Relaxed structures: Fm-3m Al(100) on P-4m2 Si3Ge(110) [diamond structure (100)]

4 cells of Al(100) on 1 of Si3Ge(110), with [01-1] along [1-10]; the film is strained by −2.3% and −2.8% in the plane and +3.0% along its normal. The learned potential PET-MAD placed the film on the substrate, for up to three pairs of terminations. DFT then relaxed up to 6 Å on each side of the interface, with the rest of the substrate held and the rest of the film rigid, and the same atoms of each slab alone.

The interface (Al24Ge9H4Si27), relaxed in r2SCAN+rVV10:
64
Lattice="5.4703 0 0 0 5.496 0 0 0 50.4" pbc="T T F"
H 3.181 0.549 6.691
H 4.9 2.248 6.686
Si 4.038 1.404 7.558
H 0.775 4.768 7.937
H 1.963 3.562 8.072
Ge 5.4 0.074 8.92
Si 2.776 2.713 8.978
Si 1.348 1.402 10.292
Si 4.125 4.102 10.292
Si 0.007 2.755 11.672
Ge 2.729 5.493 11.656
Si 4.098 1.408 13.027
Si 1.374 4.09 13.037
Ge 0 0 14.4
Si 2.735 2.748 14.4
Si 1.368 1.401 15.768
Si 4.103 4.095 15.768
Ge 2.735 0 17.135
Si 0 2.748 17.135
Si 4.103 1.401 18.503
Si 1.368 4.095 18.503
Ge 0 0 19.87
Si 2.735 2.748 19.87
Si 1.368 1.401 21.238
Si 4.103 4.095 21.238
Ge 2.735 0 22.606
Si 0 2.748 22.606
Si 4.103 1.401 23.973
Si 1.368 4.095 23.973
Ge 0 0 25.341
Si 2.735 2.748 25.341
Si 1.373 1.397 26.736
Si 4.103 4.093 26.688
Si 5.444 2.765 28.075
Ge 2.759 5.463 28.085
Si 4.108 1.395 29.456
Si 1.355 4.088 29.459
Ge 0.257 0.247 30.832
Si 2.574 2.58 30.806
Si 4.104 4.128 31.781
Al 0.102 0.106 33.401
Al 2.61 2.614 33.353
Al 5.4 2.804 33.503
Al 2.788 5.418 33.507
Al 4.096 1.37 35.45
Al 1.367 1.367 35.51
Al 1.367 4.108 35.451
Al 4.098 4.113 35.525
Al 2.744 2.753 37.549
Al 5.455 5.474 37.544
Al 2.717 0.008 37.584
Al 0.012 2.722 37.584
Al 1.364 1.365 39.619
Al 4.099 1.365 39.619
Al 1.364 4.113 39.619
Al 4.099 4.113 39.619
Al 2.729 2.738 41.678
Al 5.464 2.738 41.678
Al 2.729 5.486 41.678
Al 5.464 5.486 41.678
Al 1.363 1.363 43.745
Al 4.098 1.363 43.745
Al 1.363 4.111 43.745
Al 4.098 4.111 43.745

The strained slab of Fm-3m Al(100) alone (Al24), relaxed in r2SCAN+rVV10:
24
Lattice="5.4703 0 0 0 5.496 0 0 0 24" pbc="T T F"
Al 0.007 2.742 6.867
Al 2.742 2.742 6.867
Al 0.007 5.49 6.867
Al 2.742 5.49 6.867
Al 1.374 1.368 8.903
Al 4.109 1.368 8.903
Al 1.374 4.116 8.903
Al 4.109 4.116 8.903
Al 0.007 2.742 10.969
Al 2.742 2.742 10.969
Al 0.007 5.49 10.969
Al 2.742 5.49 10.969
Al 1.375 1.368 13.024
Al 4.11 1.368 13.024
Al 1.375 4.116 13.024
Al 4.11 4.116 13.024
Al 0.005 2.741 15.084
Al 2.74 2.741 15.084
Al 0.005 5.489 15.084
Al 2.74 5.489 15.084
Al 1.373 1.365 17.151
Al 4.109 1.365 17.151
Al 1.373 4.113 17.151
Al 4.109 4.113 17.151
